Relaxed surfaces of SiNi2Al2 (P-3m1)

Miller indices refer to the conventional cell with roughly a = 3.9 Å, c = 4.8 Å. A slab's termination, or an adsorbate's site, needn't be the most stable one. Unless it was free, the lattice is the bulk crystal's, which may come from another functional.

A (01-11) slab (6 Al, 6 Ni and 3 Si atoms), relaxed in RPBE:
15
Lattice="3.9634 0 0 -1.9817 6.055 0 0 0 21.4061" pbc="T T F"
Al 1.981 3.481 7.156
Ni 0 4.872 7.451
Si 0 0.027 7.853
Ni 1.981 1.251 8.386
Al 0 2.724 8.712
Al 0 5.259 9.83
Ni 0 0.715 10.194
Si 1.982 1.946 10.703
Ni 0 3.176 11.212
Al 1.982 4.687 11.576
Al 0 1.168 12.694
Ni 1.982 2.641 13.02
Si 0 3.864 13.553
Ni 1.982 5.075 13.955
Al 1.982 0.411 14.25

A (01-11) slab with C added as an adsorbate (12 Al, 1 C, 12 Ni and 6 Si atoms), relaxed in RPBE with the first 16 atoms held:
31
Lattice="1.9817 6.055 0 -7.9268 0 0 0 0 21.4061" pbc="T T F"
Al -5.945 3.481 5.906
Al -1.982 3.481 5.906
Ni -3.964 4.872 6.201
Ni 0 4.872 6.201
Si -3.964 0.027 6.603
Si 0 0.027 6.603
Ni -5.945 1.251 7.136
Ni -1.982 1.251 7.136
Al -3.964 2.724 7.462
Al 0 2.724 7.462
Al -3.963 5.259 8.58
Al 0 5.259 8.58
Ni -3.963 0.715 8.944
Ni 0 0.715 8.944
Si -5.945 1.946 9.453
Si -1.982 1.946 9.453
Ni -3.955 3.183 9.971
Ni -0.01 3.184 9.967
Al -5.932 4.661 10.337
Al -1.997 4.704 10.349
Al 0.017 1.115 11.387
Al -3.965 1.168 11.435
Ni -5.927 2.615 11.76
Ni -2 2.668 11.761
Si -3.975 3.984 12.286
Si 0.015 3.611 12.357
Ni -6.038 5.147 12.752
Ni -1.881 5.152 12.762
Al -5.944 0.418 13.032
Al -1.966 0.828 13.2
C 0.002 5.008 13.493

A (01-11) slab with C added as an adsorbate (12 Al, 1 C, 12 Ni and 6 Si atoms), relaxed in RPBE with the first 16 atoms held:
31
Lattice="1.9817 6.055 0 -7.9268 0 0 0 0 21.4061" pbc="T T F"
Al -5.945 3.481 5.906
Al -1.982 3.481 5.906
Ni -3.964 4.872 6.201
Ni 0 4.872 6.201
Si -3.964 0.027 6.603
Si 0 0.027 6.603
Ni -5.945 1.251 7.136
Ni -1.982 1.251 7.136
Al -3.964 2.724 7.462
Al 0 2.724 7.462
Al -3.963 5.259 8.58
Al 0 5.259 8.58
Ni -3.963 0.715 8.944
Ni 0 0.715 8.944
Si -5.945 1.946 9.453
Si -1.982 1.946 9.453
Ni -3.953 3.186 9.952
Ni -0.008 3.201 9.972
Al -5.933 4.675 10.308
Al -1.995 4.708 10.316
Al -0.009 1.209 11.43
Al -3.95 1.15 11.464
Ni -5.919 2.615 11.691
Ni -2.001 2.685 11.73
Si -3.927 3.854 12.312
Si -0.04 3.915 12.27
Ni -5.944 4.853 12.731
Ni -1.981 5.129 12.741
Al -5.975 0.481 13.178
Al -1.953 0.495 13.204
C -0.001 0.566 13.416

A (01-11) slab with O added as an adsorbate (12 Al, 12 Ni, 1 O and 6 Si atoms), relaxed in RPBE with the first 16 atoms held:
31
Lattice="1.9817 6.055 0 -7.9268 0 0 0 0 21.4061" pbc="T T F"
Al -5.945 3.481 5.906
Al -1.982 3.481 5.906
Ni -3.964 4.872 6.201
Ni 0 4.872 6.201
Si -3.964 0.027 6.603
Si 0 0.027 6.603
Ni -5.945 1.251 7.136
Ni -1.982 1.251 7.136
Al -3.964 2.724 7.462
Al 0 2.724 7.462
Al -3.963 5.259 8.58
Al 0 5.259 8.58
Ni -3.963 0.715 8.944
Ni 0 0.715 8.944
Si -5.945 1.946 9.453
Si -1.982 1.946 9.453
Ni -0.022 3.208 9.943
Ni -3.944 3.146 10.017
Al -5.939 4.646 10.3
Al -1.983 4.724 10.385
Al -0.011 1.14 11.284
Al -3.955 1.16 11.628
Ni -5.972 2.589 11.759
Ni -1.963 2.642 11.801
Si -3.916 3.918 12.316
Si -0.033 3.888 12.319
Ni -5.944 4.924 12.65
Ni -1.967 5.136 12.817
Al -6.243 0.541 13.241
Al -1.677 0.543 13.261
O 0.008 0.418 14.069

A (01-11) slab with O added as an adsorbate (12 Al, 12 Ni, 1 O and 6 Si atoms), relaxed in RPBE with the first 16 atoms held:
31
Lattice="1.9817 6.055 0 -7.9268 0 0 0 0 21.4061" pbc="T T F"
Al -5.945 3.481 5.906
Al -1.982 3.481 5.906
Ni -3.964 4.872 6.201
Ni 0 4.872 6.201
Si -3.964 0.027 6.603
Si 0 0.027 6.603
Ni -5.945 1.251 7.136
Ni -1.982 1.251 7.136
Al -3.964 2.724 7.462
Al 0 2.724 7.462
Al -3.963 5.259 8.58
Al 0 5.259 8.58
Ni -3.963 0.715 8.944
Ni 0 0.715 8.944
Si -5.945 1.946 9.453
Si -1.982 1.946 9.453
Ni -3.953 3.163 9.975
Ni -0.011 3.182 9.977
Al -5.945 4.669 10.321
Al -1.981 4.683 10.331
Al -4.001 1.15 11.42
Al 0.038 1.125 11.396
Ni -1.964 2.631 11.803
Ni -5.962 2.654 11.783
Si -3.966 3.836 12.315
Si 0.003 3.709 12.428
Ni -5.848 5.093 12.685
Ni -2.084 5.09 12.691
Al -1.974 0.484 12.982
Al -5.951 0.477 13.061
O 0.001 4.865 13.756

A (01-11) slab (12 Al, 12 Ni and 6 Si atoms), relaxed in RPBE with the first 16 atoms held:
30
Lattice="1.9817 6.055 0 -7.9268 0 0 0 0 21.4061" pbc="T T F"
Al -5.945 3.481 5.906
Al -1.982 3.481 5.906
Ni -3.964 4.872 6.201
Ni 0 4.872 6.201
Si -3.964 0.027 6.603
Si 0 0.027 6.603
Ni -5.945 1.251 7.136
Ni -1.982 1.251 7.136
Al -3.964 2.724 7.462
Al 0 2.724 7.462
Al -3.963 5.259 8.58
Al 0 5.259 8.58
Ni -3.963 0.715 8.944
Ni 0 0.715 8.944
Si -5.945 1.946 9.453
Si -1.982 1.946 9.453
Ni -3.962 3.176 9.959
Ni 0.001 3.178 9.961
Al -5.945 4.684 10.326
Al -1.98 4.687 10.328
Al -3.965 1.165 11.442
Al 0 1.165 11.437
Ni -5.947 2.636 11.773
Ni -1.981 2.637 11.771
Si -3.963 3.869 12.297
Si 0 3.869 12.3
Ni -5.945 5.069 12.705
Ni -1.981 5.066 12.707
Al -5.944 0.404 12.998
Al -1.983 0.405 12.994
